Relaxed structures: amorphous SiO2/HfO2 with an oxide layer of 75% Bi and 25% B

Each slab has the added oxide between SiO2 below and HfO2 above. Learned potentials melted, quenched and relaxed it. DFT then relaxed only its middle, for up to 12 steps.

A slab (B2Bi6Hf24O108Si24), relaxed in r2SCAN:
164
Lattice="10.5 0 0 0 10.5 0 0 0 29" pbc="T T F"
O 7.79 6.24 5.045
O 10.41 6.859 5.035
O 4.939 6.402 5.096
O 6.233 4.165 5.27
O 9.533 4.225 5.375
O 2.525 7.428 5.42
O 0.733 9.463 5.406
O 2.498 0.951 5.585
Si 6.339 5.727 5.6
Si 9.263 5.832 5.627
O 10.414 1.648 5.691
O 7.831 2.153 5.667
O 5.089 1.95 5.829
Si 0.988 7.881 5.755
Si 1.001 0.464 6.033
Si 6.422 2.822 6.137
Si 9.294 2.764 6.101
Si 3.802 6.824 6.212
Si 3.625 1.691 6.496
O 2.949 3.075 6.983
O 3.467 5.588 7.245
O 6.349 5.993 7.207
O 4.55 7.909 7.177
O 9.305 6.053 7.252
O 0.857 7.606 7.358
O 0.977 0.293 7.638
O 1.061 4.887 7.594
O 3.947 0.714 7.73
O 9.174 3.035 7.724
O 6.599 3.22 7.724
O 7.126 8.416 7.681
Si 2.572 4.368 7.857
Si 5.906 7.375 7.912
Si 0.24 6.236 7.987
O 9.079 9.995 8.37
O 6.504 0.295 8.475
Si 7.905 3.385 8.701
Si 7.565 9.588 8.7
Si 0.095 10.266 8.899
Si 4.948 0.504 8.962
O 2.885 4.165 9.414
O 5.657 7.166 9.488
O 7.735 4.784 9.562
O 0.134 6.296 9.571
O 4.384 9.691 9.727
O 0.704 9.064 9.796
O 10.491 0.921 9.977
O 4.834 1.742 10.013
O 8.362 2.42 9.958
O 0.534 3.333 10.161
O 7.391 9.039 10.233
Si 9.883 2.267 10.575
Si 1.988 3.798 10.712
Si 6.399 7.84 10.761
Si 7.856 5.201 11.152
Si 0.256 5.995 11.156
Si 4.027 9.373 11.284
O 7.313 6.71 11.428
Si 1.012 8.837 11.401
Si 4.237 1.828 11.528
O 1.598 5.142 11.538
O 2.632 8.622 11.494
O 2.872 2.732 11.56
O 9.416 5.214 11.616
O 5.288 8.456 11.782
O 0.347 7.425 11.872
O 3.927 0.309 12.044
O 7.038 4.256 12.141
O 9.793 2.137 12.165
O 0.453 9.946 12.4
O 5.35 2.353 12.532
Bi 9.023 0.296 12.767
Si 6.438 3.304 13.309
O 7.58 2.333 13.924
O 5.565 4.05 14.431
O 9.48 0.632 14.694
Bi 5.611 0.625 15.263
O 10.375 3.907 15.404
O 5.719 8.975 15.52
Hf 8.934 2.342 15.645
Bi 2.034 3.027 15.764
Bi 9.28 5.627 15.813
O 7.737 4.143 15.944
O 0.884 6.955 16.001
O 6.662 6.792 16.145
O 3.89 1.464 16.25
Hf 5.716 4.722 16.342
O 3.725 5.164 16.289
O 7.289 1.291 16.414
O 0.517 1.657 16.447
B 6.152 8.069 16.43
Bi 10.447 8.885 16.403
Bi 2.865 7.073 16.918
O 1.566 8.998 17.652
O 5.55 3.148 17.794
O 2.284 3.26 17.843
O 6.154 8.355 17.786
O 9.072 2.735 17.916
O 9.073 8.134 17.929
O 9.017 5.474 17.992
O 9.198 0.256 18.2
O 5.829 5.643 18.226
O 5.623 0.435 18.268
Hf 3.977 1.654 18.342
O 2.204 0.754 18.503
Hf 7.431 1.468 18.459
Hf 0.34 1.551 18.464
Hf 7.468 6.83 18.482
O 1.81 6.175 18.593
O 3.829 8.361 19.235
B 0.853 6.697 19.469
Hf 9.081 4.134 19.552
Hf 2.276 4.288 19.646
Hf 5.547 9.347 19.596
Hf 2.221 9.509 19.584
O 0.409 3.109 19.746
Hf 5.591 4.257 19.656
Hf 9.136 9.325 19.674
O 3.901 2.991 19.841
O 7.344 3 19.784
O 0.579 7.973 19.817
O 7.382 8.185 19.959
O 0.335 0.115 20.109
O 3.968 0.219 20.149
O 7.477 0.188 20.084
O 7.494 5.502 20.122
O 0.304 5.605 20.141
O 3.899 5.439 20.159
O 2.157 4.287 21.777
O 5.654 4.286 21.777
O 9.155 4.286 21.779
O 2.153 9.537 21.779
O 5.656 9.537 21.781
O 9.155 9.537 21.781
O 2.157 1.562 21.974
O 5.658 1.561 21.973
O 9.155 1.56 21.978
O 2.159 6.812 21.971
O 5.655 6.811 21.974
O 9.156 6.81 21.977
Hf 0.406 0.447 22.265
Hf 3.906 0.449 22.262
Hf 7.406 0.447 22.267
Hf 0.407 5.698 22.262
Hf 3.906 5.697 22.262
Hf 7.405 5.698 22.262
Hf 2.157 3.034 23.361
Hf 5.657 3.032 23.361
Hf 9.156 3.033 23.362
Hf 2.158 8.282 23.361
Hf 5.656 8.282 23.363
Hf 9.157 8.282 23.363
O 0.407 4.324 23.732
O 3.906 4.326 23.734
O 7.402 4.324 23.733
O 0.406 9.572 23.735
O 3.902 9.576 23.733
O 7.405 9.575 23.738
O 0.407 1.885 23.788
O 3.907 1.885 23.787
O 7.405 1.885 23.792
O 0.409 7.133 23.787
O 3.907 7.135 23.79
O 7.404 7.136 23.787

A slab (B2Bi6Hf24O108Si24), relaxed in r2SCAN:
164
Lattice="10.5 0 0 0 10.5 0 0 0 29" pbc="T T F"
O 7.074 5.351 5.11
O 8.519 3.264 5.181
O 4.987 6.878 5.27
O 9.658 9.838 5.301
O 0.181 1.954 5.449
O 5.812 2.971 5.548
O 0.359 4.674 5.462
O 2.232 6.563 5.54
O 10.15 7.222 5.473
O 3.707 4.437 5.585
O 7.643 7.976 5.55
Si 7.146 3.866 5.778
Si 6.57 6.749 5.76
Si 9.993 3.36 5.872
Si 3.713 6.039 5.933
Si 0.732 6.16 6.041
Si 9.18 8.419 5.977
Si 0.029 0.477 6.101
O 3.584 1.677 6.193
Si 4.358 3.107 6.282
O 1.559 10.446 6.309
Si 2.772 0.63 7.151
O 6.54 6.491 7.348
O 7.267 3.893 7.403
O 9.779 0.637 7.545
O 9.819 3.483 7.484
O 3.912 6.239 7.537
O 9.44 8.628 7.596
O 0.684 6.24 7.671
O 3.672 9.899 7.753
O 4.418 3.445 7.852
O 2.139 1.494 8.38
Si 8.556 4.02 8.358
Si 5.299 6.483 8.36
Si 9.726 9.904 8.622
O 8.817 5.601 8.681
Si 10.349 6.064 9.03
O 5.205 7.972 9.014
O 6.379 2.217 9.239
Si 5.244 3.43 9.239
Si 4.171 9.232 9.174
O 8.421 0.172 9.45
O 5.515 5.103 9.375
O 0.539 10.184 9.547
O 8.608 3.04 9.627
Si 1.428 1.055 9.772
O 10.323 7.477 9.825
O 0.491 4.889 9.935
Si 7.774 1.639 9.958
O 4.85 10.494 9.958
O 2.951 8.618 10.054
O 0.634 2.3 10.396
O 4.335 2.731 10.452
O 2.575 0.771 10.872
Si 4.153 1.153 10.884
Si 0.61 3.776 11.095
Si 10.164 7.801 11.421
O 7.662 1.596 11.563
Si 2.551 8.233 11.585
O 8.768 8.635 11.569
O 2.674 6.632 11.772
O 0.992 8.632 11.879
O 1.916 4.122 11.986
O 9.904 3.606 12.165
O 10.094 6.41 12.198
O 4.662 0.865 12.407
O 6.171 9.217 12.369
O 3.547 8.965 12.627
Si 2.552 5.374 12.801
Si 7.633 8.631 12.756
Bi 9.417 1.619 12.943
Bi 8.491 5.315 12.963
Si 4.839 9.848 13.071
O 4.025 4.906 13.303
O 7.464 7.187 13.405
Bi 5.916 2.932 13.812
O 8.293 9.719 13.802
O 8.028 2.639 14.163
O 1.83 5.823 14.207
O 4.932 9.979 14.663
O 6.252 4.835 14.783
O 9.508 5.567 14.787
O 10.422 2.255 15.002
Bi 4.393 5.868 15.181
B 8.166 9.683 15.162
O 2.916 1.501 15.428
O 5.813 2.059 15.729
Hf 0.684 6.39 15.843
O 8.273 0.334 15.851
O 7.936 8.587 15.934
Bi 1.659 2.955 16.133
O 3.982 4.147 16.227
Bi 7.851 6.07 16.205
O 0.918 8.27 16.236
Hf 4.419 0.566 16.341
Hf 8.778 2.277 16.255
O 7.765 3.919 16.736
O 1.983 5.654 17.119
Hf 5.728 3.613 17.226
O 9.77 6.07 17.329
O 5.832 5.69 17.495
O 5.942 10.273 17.634
O 10.319 2.371 17.695
O 2.751 10.488 17.678
Hf 7.801 9.607 17.753
O 4.511 1.932 17.916
O 9.803 10.146 17.898
O 7.917 1.52 18.012
Hf 1.117 9.213 17.972
O 7.778 7.722 18.603
O 2.747 7.816 18.59
O 2.39 3.237 18.758
Hf 2.505 5.19 18.964
B 3.91 8.071 18.999
O 6.215 3.238 19.108
Hf 9.642 1.194 19.187
Hf 2.845 1.344 19.243
Hf 6.154 1.299 19.281
Hf 6.228 6.387 19.341
Hf 9.613 6.563 19.31
O 0.246 8.117 19.303
O 5.12 8.179 19.301
O 1.019 0.399 19.678
O 7.884 0.049 19.827
O 0.736 5.354 19.803
O 7.923 5.447 19.845
O 4.369 5.463 19.764
O 4.425 0.35 19.914
O 2.647 1.399 21.465
O 6.152 1.395 21.465
O 9.65 1.398 21.468
O 2.647 6.649 21.467
O 6.152 6.646 21.462
O 9.653 6.647 21.462
O 2.65 4.12 21.662
O 6.15 4.118 21.655
O 9.651 4.119 21.664
O 2.649 9.371 21.664
O 6.151 9.367 21.658
O 9.649 9.37 21.659
Hf 4.4 5.234 21.947
Hf 7.901 5.233 21.945
Hf 4.401 10.483 21.948
Hf 7.9 10.485 21.949
Hf 0.901 5.235 21.951
Hf 0.898 10.485 21.951
Hf 6.15 2.648 23.048
Hf 6.151 7.896 23.048
Hf 9.649 7.896 23.049
Hf 2.65 2.647 23.051
Hf 9.649 2.647 23.055
Hf 2.649 7.898 23.052
O 0.9 1.353 23.426
O 4.399 1.351 23.42
O 7.901 1.352 23.425
O 0.898 6.602 23.425
O 4.402 6.6 23.421
O 7.901 6.602 23.418
O 0.9 3.795 23.478
O 4.401 3.793 23.474
O 7.896 3.795 23.475
O 0.897 9.045 23.476
O 4.401 9.042 23.475
O 7.899 9.044 23.476

A slab (B2Bi6Hf24O108Si24), relaxed in r2SCAN:
164
Lattice="10.5 0 0 0 10.5 0 0 0 29" pbc="T T F"
O 1.726 0.815 5.114
O 8.563 4.352 5.167
O 8.873 7.211 5.247
O 9.904 9.843 5.235
O 4.494 1.259 5.312
O 7.326 1.817 5.438
O 9.898 2.016 5.472
O 2.766 3.223 5.495
O 5.592 3.574 5.719
Si 0.227 0.651 5.776
Si 2.967 1.622 5.806
Si 8.208 5.837 5.823
O 6.58 5.995 5.776
Si 8.563 2.838 5.853
Si 5.797 2.002 5.98
O 1.761 5.754 5.999
Si 9.53 8.482 6.062
Si 2.728 4.519 6.448
Si 5.654 4.928 6.584
O 0.451 7.987 6.616
O 4.114 5.325 6.71
Si 1.43 6.865 7.151
O 8.553 8.902 7.276
O 0.432 0.506 7.391
O 2.876 1.287 7.4
O 8.64 5.703 7.394
O 8.455 3.114 7.467
O 5.712 1.647 7.551
O 2.737 7.598 7.781
O 2.188 3.916 7.864
O 6.353 4.644 8.03
Si 7.969 4.474 8.241
Si 1.719 0.686 8.375
O 0.811 6.047 8.402
O 6.681 10.021 8.693
Si 8.082 9.222 8.773
Si 5.692 0.841 8.979
Si 1.59 4.787 9.041
O 1.953 9.701 9.003
Si 2.739 8.347 9.242
O 4.332 0.488 9.62
O 7.891 7.83 9.617
O 9.185 10.109 9.586
O 1.47 1.539 9.756
O 8.384 4.577 9.774
O 2.884 5.21 9.944
O 4.221 8.274 9.917
O 6.58 1.862 9.982
O 0.541 4.11 10.043
O 1.895 7.548 10.483
Si 2.571 6.216 11.156
Si 7.686 7.768 11.207
Si 9.245 10.387 11.165
Si 1.449 1.248 11.353
Si 8.262 4.718 11.359
Si 7.033 2.01 11.501
Si 4.587 8.084 11.478
O 0.28 0.109 11.643
O 8.472 1.209 11.653
Si 0.601 4.095 11.651
O 6.182 8.062 11.672
O 8.005 6.279 11.768
O 7.201 3.62 11.873
O 8.62 8.981 11.857
O 3.9 6.655 11.957
O 1.116 2.659 12.11
O 2.733 0.735 12.165
O 9.622 4.402 12.192
O 1.567 5.361 12.165
O 4.084 9.116 12.594
O 6.121 1.418 12.687
Si 3.26 10.295 13.371
Bi 0.402 8.566 13.514
Bi 6.338 10.298 13.982
O 2.038 9.744 14.303
O 4.324 0.455 14.417
O 9.578 9.745 14.554
O 5.406 5.324 14.75
Bi 2.15 5.57 14.919
Bi 8.918 5.566 14.924
O 0.414 6.981 14.928
O 0.551 4.187 14.951
Bi 5.568 3.234 15.151
O 7.284 0.924 15.375
O 10.07 2.097 15.352
O 7.601 7.162 15.568
O 7.715 3.881 15.707
B 0.374 3.081 15.776
O 3.326 3.692 15.767
Hf 9.145 0.457 16.032
O 3.777 7.718 15.994
Hf 5.542 6.736 16.052
Bi 2.599 0.358 16.898
O 0.93 3.099 17.053
O 9.23 5.64 17.175
O 1.621 5.749 17.246
O 6.272 8.48 17.208
O 5.877 2.865 17.332
O 0.352 0.604 17.394
O 4.184 5.663 17.443
O 6.698 5.729 17.544
O 8.974 9.369 17.465
Hf 8.126 7.503 17.63
O 1.749 9.016 17.64
Hf 7.873 3.903 17.732
Hf 2.848 4 17.705
Hf 2.835 7.348 17.801
O 8.428 1.8 17.856
O 3.167 2.071 18.126
O 4.454 0.087 18.439
B 8.204 0.917 18.895
Hf 0.284 2.142 18.913
Hf 0.18 5.643 18.891
Hf 0.124 9.422 18.887
Hf 5.056 2.1 18.962
O 9.518 3.876 18.996
O 9.718 7.458 18.957
Hf 5.636 9.095 18.968
Hf 5.422 5.598 19.106
O 4.366 7.558 19.113
O 6.925 0.541 19.32
O 4.218 3.962 19.304
O 1.511 3.947 19.396
O 1.46 0.468 19.534
O 6.786 3.971 19.474
O 1.661 7.136 19.464
O 6.989 7.455 19.459
O 9.334 0.526 19.552
O 0.401 2.173 21.097
O 5.651 2.173 21.103
O 0.399 5.675 21.098
O 5.649 5.676 21.103
O 0.399 9.173 21.098
O 5.648 9.174 21.104
O 2.93 2.174 21.296
O 8.178 2.175 21.3
O 2.928 5.674 21.297
O 8.176 5.677 21.301
O 2.927 9.175 21.297
O 8.176 9.175 21.3
Hf 1.816 0.425 21.581
Hf 7.065 0.425 21.589
Hf 1.817 3.923 21.581
Hf 7.066 3.925 21.587
Hf 1.815 7.424 21.581
Hf 7.063 7.426 21.59
Hf 4.402 2.173 22.687
Hf 9.654 2.174 22.685
Hf 4.399 5.673 22.687
Hf 9.652 5.675 22.684
Hf 4.399 9.174 22.688
Hf 9.652 9.174 22.685
O 0.447 0.425 23.052
O 3.254 0.425 23.11
O 5.696 0.424 23.06
O 8.507 0.425 23.113
O 0.448 3.922 23.052
O 3.255 3.924 23.111
O 5.696 3.924 23.057
O 8.508 3.927 23.112
O 0.447 7.425 23.055
O 3.254 7.424 23.109
O 5.695 7.424 23.062
O 8.507 7.426 23.113

A slab (B2Bi6Hf24O108Si24), relaxed in r2SCAN:
164
Lattice="10.5 0 0 0 10.5 0 0 0 29" pbc="T T F"
O 9.453 1.031 5.099
O 2.692 1.472 5.112
O 0.976 9.902 5.091
O 3.265 4.152 5.334
O 9.105 8.671 5.298
O 3.424 9.337 5.285
O 4.354 6.725 5.357
O 8.498 3.562 5.481
Si 9.963 10.041 5.611
O 0.69 3.065 5.73
Si 2.359 10.477 5.707
O 5.934 4.643 5.769
O 8.193 6.123 5.825
Si 9.647 2.476 5.894
Si 2.338 2.895 5.862
Si 4.397 5.188 5.972
Si 4.208 8.184 6.104
Si 7.524 4.675 6.209
Si 8.807 7.499 6.431
O 5.645 8.907 6.383
O 9.979 10.101 7.233
O 2.252 0.192 7.339
O 10.143 7.243 7.294
O 2.799 2.696 7.418
O 9.347 2.107 7.457
O 3.961 5.355 7.541
O 3.351 7.867 7.458
O 7.769 8.031 7.538
O 7.481 0.161 7.585
Si 6.704 9.219 7.568
O 7.533 4.379 7.796
Si 9.003 0.622 8.014
Si 2.952 1.328 8.283
Si 3.072 6.487 8.293
O 1.5 6.109 8.426
O 4.458 0.77 8.547
Si 0.028 6.657 8.715
O 9.573 5.403 9.015
O 5.954 9.16 9.007
Si 8.411 4.32 9.18
O 9.105 0.615 9.604
O 2.203 1.716 9.688
Si 5.041 10.282 9.747
O 9.098 2.974 9.79
O 3.617 6.808 9.776
O 10.467 7.859 9.798
B 9.553 1.76 10.207
O 7.435 4.705 10.415
O 3.821 9.451 10.42
O 5.955 0.512 10.872
Si 3.492 7.936 10.944
Si 1.518 2.187 11.096
O 0.014 1.57 11.15
O 1.286 3.76 11.4
Si 0.378 7.639 11.37
O 0.197 6.037 11.459
O 1.984 7.984 11.549
Bi 6.621 7.126 11.859
O 7.007 2.638 12.03
Si 7.642 4.118 11.959
O 4.547 7.455 12.064
Si 6.284 1.217 12.327
O 2.356 1.579 12.3
O 9.226 4.061 12.348
Si 0.242 4.666 12.296
O 10.003 8.392 12.455
O 6.862 5.249 12.807
O 4.868 1.418 13.042
O 7.262 0.34 13.284
Si 3.341 1.317 13.565
O 6.781 7.824 13.736
O 0.76 5.023 13.782
Bi 0.537 9.839 13.906
O 2.935 10.319 14.02
Bi 2.607 6.265 14.127
O 3.187 2.422 14.729
O 1.589 8.057 14.724
Si 7.488 0.273 14.935
Bi 8.876 6.181 15.229
Si 6.07 8.041 15.166
O 9.065 0.047 15.314
O 4.455 8.043 15.3
O 8.684 4.168 15.443
O 6.81 1.587 15.587
O 6.619 9.528 15.558
O 5.688 3.897 15.945
Hf 2.99 9.38 15.944
O 1.118 10.288 15.949
O 2.602 5.443 15.97
O 6.715 6.89 16.145
Hf 4.44 2.44 16.341
O 4.122 0.38 16.548
Hf 7.408 3.3 16.656
Bi 1.283 3.967 16.651
O 10.299 6.129 16.73
Hf 10.223 0.276 17.36
O 8.652 1.77 17.615
O 3.114 3.102 17.655
O 2.409 8.462 17.733
O 10.203 8.804 17.944
O 7.619 4.999 17.999
O 1.141 1.416 18.067
O 5.838 2.383 18.092
Hf 6.252 6.707 18.241
Hf 0.843 7.12 18.166
O 7.545 8.438 18.157
Bi 5.974 10.24 18.192
O 1.495 5.147 18.359
O 4.679 5.643 18.696
O 5.005 8.327 18.682
O 4.192 0.187 19.341
O 9.654 0.113 19.448
Hf 2.653 1.603 19.43
B 5.657 2.937 19.352
Hf 3.112 4.862 19.58
O 9.852 6.855 19.593
Hf 3.231 8.827 19.608
Hf 8.78 8.751 19.578
Hf 8.567 1.756 19.662
Hf 8.703 5.2 19.693
O 9.553 3.445 19.759
O 4.434 3.148 19.881
O 6.864 3.16 20.04
O 2.182 6.949 19.952
O 7.179 6.671 20.072
O 1.872 10.269 20.109
O 7.199 10.4 20.057
O 1.878 3.29 20.168
O 3.053 1.58 21.725
O 8.304 1.58 21.727
O 3.053 5.074 21.723
O 8.302 5.076 21.728
O 3.051 8.579 21.721
O 8.301 8.578 21.726
O 0.525 1.583 21.922
O 5.775 1.575 21.915
O 0.523 5.078 21.919
O 5.774 5.072 21.92
O 0.523 8.579 21.921
O 5.773 8.574 21.918
Hf 1.643 3.331 22.209
Hf 6.893 3.324 22.208
Hf 1.638 6.828 22.205
Hf 6.889 6.824 22.209
Hf 1.639 10.33 22.207
Hf 6.89 10.325 22.208
Hf 4.307 1.574 23.309
Hf 9.556 1.579 23.312
Hf 4.304 5.072 23.309
Hf 9.555 5.077 23.312
Hf 4.302 8.573 23.306
Hf 9.552 8.577 23.311
O 0.204 3.33 23.738
O 3.012 3.328 23.685
O 5.454 3.321 23.734
O 8.261 3.328 23.685
O 0.2 6.827 23.734
O 3.008 6.829 23.676
O 5.449 6.822 23.733
O 8.257 6.831 23.683
O 0.2 10.329 23.733
O 3.009 10.325 23.68
O 5.451 10.324 23.73
O 8.259 10.328 23.683

A slab (B2Bi6Hf24O108Si24), relaxed in r2SCAN:
164
Lattice="10.5 0 0 0 10.5 0 0 0 30" pbc="T T F"
O 9.097 1.572 5.494
O 8.231 4.339 5.583
O 7.171 6.848 5.585
O 8.261 9.441 5.64
O 0.413 10.182 5.884
Si 9.341 0.075 6.146
O 3.192 10.084 6.235
Si 8.939 3.014 6.286
O 5.529 4.785 6.255
Si 7.1 5.345 6.265
Si 7.196 8.347 6.272
O 5.653 8.899 6.29
O 5.599 0.946 6.469
O 2.897 3.779 6.708
O 10.487 3.394 6.797
Si 4.717 10.113 6.855
Si 1.708 10.411 6.867
O 1.726 1.472 7.306
O 7.702 2.66 7.31
Si 4.393 4.19 7.313
Si 1.526 3.075 7.371
Si 6.295 1.896 7.607
O 9.164 0.213 7.763
O 7.541 5.536 7.824
O 7.702 8.119 7.802
O 5.116 2.912 8.009
O 1.435 9.415 8.124
O 4.138 5.215 8.546
O 4.487 10.1 8.464
O 6.744 0.899 8.798
Si 7.386 6.855 8.768
O 1.603 3.578 8.904
Si 8.28 0.438 9.084
O 5.848 6.997 9.267
O 9.11 1.706 9.669
Si 1.386 9.159 9.712
Si 5.074 5.679 9.771
Si 4.156 9.843 10.014
O 8.349 6.62 10.058
O 0.58 7.836 10.109
O 2.921 8.789 10.078
O 6.284 4.707 10.243
O 8.153 9.861 10.294
Si 1.331 3.975 10.429
O 3.478 0.708 10.619
O 0.837 10.382 10.644
O 1.545 5.522 10.74
O 5.139 2.588 10.842
O 10.281 3.724 10.828
Si 9.24 2.519 11.039
O 4.164 5.952 11.047
O 5.152 9.172 11.081
O 2.443 3.097 11.218
Si 3.701 2.123 11.407
Si 6.289 3.569 11.403
Si 0.972 6.882 11.381
O 7.767 2.955 11.501
Si 8.482 6.671 11.687
Si 8.06 9.548 11.898
Si 0.22 0.181 12.133
O 10.042 6.639 12.107
O 7.647 7.999 12.117
O 9.905 1.573 12.156
Bi 4.262 7.514 12.31
O 2.073 7.526 12.394
O 9.612 9.55 12.475
O 7.795 5.572 12.646
O 5.822 4.052 12.877
O 7.183 10.427 12.935
O 3.809 1.848 13.002
O 1.304 0.273 13.327
Bi 3.335 10.405 13.315
Si 6.726 5.07 13.782
O 5.77 6.241 14.403
O 7.521 4.353 14.997
Bi 7.858 10.056 14.985
O 3.346 0.282 15.368
O 6.034 8.954 15.603
O 6.458 1.016 15.8
O 9.55 7.966 15.93
O 9.642 1.453 16.049
Bi 1.25 1.124 16.292
B 8.964 6.798 16.318
Hf 5.504 6.949 16.33
O 0.916 9.573 16.373
O 7.605 6.756 16.518
O 9.618 5.647 16.584
O 3.731 5.802 16.615
Hf 4.815 10.336 16.631
Bi 2.072 7.066 16.683
B 6.295 1.964 16.8
O 3.828 8.402 16.818
Hf 7.843 4.642 16.905
Si 10.123 8.937 17.142
O 5.017 1.897 17.276
O 7.36 2.658 17.319
O 5.915 5.082 17.261
O 8.896 9.874 17.572
Hf 9.153 1.463 18.038
O 3.325 0.153 18.264
O 0.234 7.904 18.252
O 0.543 0.785 18.398
O 5.661 9.844 18.43
O 5.321 7.156 18.531
O 9.874 3.304 18.574
Hf 4.29 5.19 18.67
O 2.62 6.832 18.824
O 2.685 3.807 18.899
Hf 3.897 8.717 19.014
Hf 3.902 1.99 19.176
O 5.281 3.518 19.246
O 7.747 1.153 19.463
O 7.597 5.424 19.541
Hf 0.844 3.428 19.983
Hf 0.932 7.322 20.107
Hf 1.069 0.125 20.242
Bi 7.161 3.404 20.21
Hf 6.522 6.971 20.213
O 7.622 8.591 20.211
O 2.296 8.958 20.207
Hf 6.583 10.245 20.186
O 2.281 1.76 20.359
O 0.323 5.351 20.494
O 5.101 1.387 20.616
O 4.878 5.635 20.614
O 10.266 1.772 20.716
O 5.03 8.731 20.686
O 10.346 8.895 20.698
O 1.013 0.044 22.3
O 6.265 0.052 22.307
O 1.015 3.548 22.301
O 6.265 3.542 22.306
O 1.014 7.046 22.305
O 6.264 7.046 22.306
O 3.737 0.048 22.496
O 8.986 0.046 22.495
O 3.737 3.545 22.499
O 8.987 3.548 22.498
O 3.738 7.046 22.5
O 8.986 7.047 22.499
Hf 4.854 1.796 22.792
Hf 10.101 1.797 22.782
Hf 4.851 5.295 22.789
Hf 10.102 5.297 22.787
Hf 4.851 8.798 22.787
Hf 10.102 8.797 22.786
Hf 2.265 0.045 23.885
Hf 7.517 0.046 23.89
Hf 2.265 3.544 23.888
Hf 7.517 3.545 23.891
Hf 2.266 7.045 23.889
Hf 7.516 7.046 23.89
O 0.971 1.797 24.255
O 3.412 1.794 24.314
O 6.222 1.799 24.269
O 8.665 1.795 24.311
O 0.971 5.297 24.262
O 3.413 5.295 24.314
O 6.222 5.298 24.262
O 8.663 5.296 24.313
O 0.971 8.8 24.26
O 3.412 8.796 24.311
O 6.222 8.8 24.26
O 8.663 8.796 24.313

A slab (B2Bi6Hf24O108Si24), relaxed in r2SCAN:
164
Lattice="10.5 0 0 0 10.5 0 0 0 30" pbc="T T F"
O 8.393 4.509 5.407
O 8.244 7.063 5.396
O 7.973 9.884 5.481
O 0.347 5.81 5.618
O 7.394 2.097 5.749
O 5.726 4.216 5.881
O 3.001 4.612 5.91
Si 9.213 5.822 5.933
O 9.852 1.128 6.085
Si 7.237 3.66 6.185
Si 8.273 8.459 6.238
Si 8.248 0.815 6.257
O 0.649 3.451 6.328
Si 1.443 4.853 6.421
O 4.195 2.248 6.518
Si 4.308 3.884 6.605
O 9.821 8.393 6.675
Si 0.405 1.994 6.965
O 1.873 1.411 7.216
O 1.326 9.439 7.485
Si 3.43 1.327 7.605
O 9.158 5.789 7.56
O 7.431 8.527 7.653
O 3.8 10.243 7.71
O 7.784 0.582 7.811
O 7.485 3.846 7.798
O 1.698 5.361 7.952
Si 0.031 8.687 8.077
O 4.382 4.26 8.209
O 3.086 7.684 8.272
Si 2.68 9.255 8.332
O 10.147 2.132 8.36
Si 8.338 4.94 8.656
Si 7.905 9.722 8.692
Si 1.965 6.646 8.891
O 0.535 7.417 8.948
O 9.495 9.501 9.021
O 3.798 1.893 9.077
O 7.233 5.77 9.492
Si 4.364 3.346 9.562
O 9.372 4.233 9.726
Si 10.117 2.745 9.864
O 2.346 9.613 9.902
O 7.016 9.637 10.029
O 5.829 3.598 10.27
O 2.281 6.318 10.389
O 3.251 4.069 10.487
O 1.005 3.004 10.645
Si 6.25 5.144 10.65
O 9.15 1.765 10.724
O 4.875 5.924 10.921
Si 1.662 9.552 11.361
O 0.528 0.161 11.471
Si 3.332 5.692 11.47
Si 6.996 9.58 11.685
O 3.627 2.139 11.816
Si 2.322 3.137 11.758
Si 9.558 0.697 11.887
Bi 10.388 5.738 11.899
O 1.085 8.082 11.887
O 7.165 5.329 11.974
O 8.528 9.996 12.071
O 6.777 8.047 12.242
O 5.949 0.122 12.291
O 2.34 4.711 12.438
O 3.4 6.929 12.607
O 2.771 9.556 12.598
Si 7.407 6.703 12.923
O 9.024 6.866 12.939
O 1.546 2.447 13.092
Si 2.304 7.997 13.082
O 9.947 4.135 13.181
O 9.618 1.485 13.3
Bi 4.444 1.066 13.472
Si 0.096 2.73 13.694
O 6.812 6.182 14.337
O 1.651 7.79 14.486
O 5.482 2.751 14.571
Bi 7.349 4.064 14.598
O 0.075 2.739 15.308
O 5.277 0.151 15.786
B 6.641 0.086 16.082
B 10.421 3.894 16.072
O 9.162 4.379 16.238
O 7.444 9.519 16.179
O 7.262 1.341 16.326
Bi 9.38 0.117 16.489
O 3.426 2.112 16.49
O 6.671 4.158 16.572
O 1.006 4.467 16.617
O 3.294 8.615 16.588
Hf 5.524 2.39 16.671
O 3.242 5.77 16.682
Bi 1.444 7.253 16.661
Bi 4.836 7.117 16.76
Hf 3.428 0.085 17.249
O 1.441 0.247 17.301
O 9.982 8.818 17.399
Hf 2.713 3.796 17.484
O 5.163 0.876 18.13
O 4.661 3.688 18.145
Hf 8.268 4.724 18.098
O 9.428 6.25 18.406
O 9.603 1.056 18.462
O 4.431 7.46 18.804
O 1.768 2.546 18.866
O 6.643 5.649 18.938
O 1.509 7.673 18.912
Hf 9.629 8.037 19.138
Hf 1.091 0.583 19.233
O 7.245 3.189 19.166
O 2.447 4.913 19.198
O 9.706 3.841 19.346
O 7.691 8.327 19.321
O 3.075 10.488 19.276
O 7.195 0.598 19.94
Hf 5.522 4.042 19.87
Hf 8.574 1.936 20.017
Hf 6.151 7.374 20.006
Hf 5.261 0.359 20.058
Hf 2.758 6.702 20.074
Hf 0.953 3.839 20.235
O 10.428 9.602 20.362
O 4.858 2.243 20.597
O 4.595 5.716 20.629
O 0.173 1.917 20.794
O 1.018 5.874 20.903
O 5.214 8.97 20.953
O 6.714 6.475 21.712
O 9.075 7.46 21.774
O 8.424 3.226 21.939
O 3.304 3.863 22.204
O 5.935 0.482 22.313
O 8.642 0.586 22.341
O 5.833 3.929 22.323
O 3.372 7.333 22.328
Hf 9.729 9.393 22.278
O 3.322 0.484 22.364
O 0.55 3.956 22.547
Hf 10.381 5.952 22.529
Hf 4.812 2.21 22.7
Hf 4.918 5.743 22.73
Hf 9.98 2.154 22.806
O 0.622 0.297 22.871
Hf 4.719 9.423 23.042
O 0.644 7.901 23.077
Hf 7.493 7.165 23.401
O 5.517 7.691 23.531
Hf 7.404 3.857 23.725
O 8.797 5.589 23.737
Hf 2.098 3.959 23.849
O 8.232 9.064 23.84
Hf 7.272 0.543 23.878
Hf 2.197 0.679 24.01
Hf 2.338 7.306 23.986
O 3.445 2.28 24.24
O 6.166 2.296 24.208
O 6.367 5.531 24.227
O 3.523 5.571 24.249
O 1.069 5.714 24.291
O 8.641 2.213 24.359
O 0.967 2.289 24.412
O 2.899 9.261 24.435
O 5.656 10.1 24.617
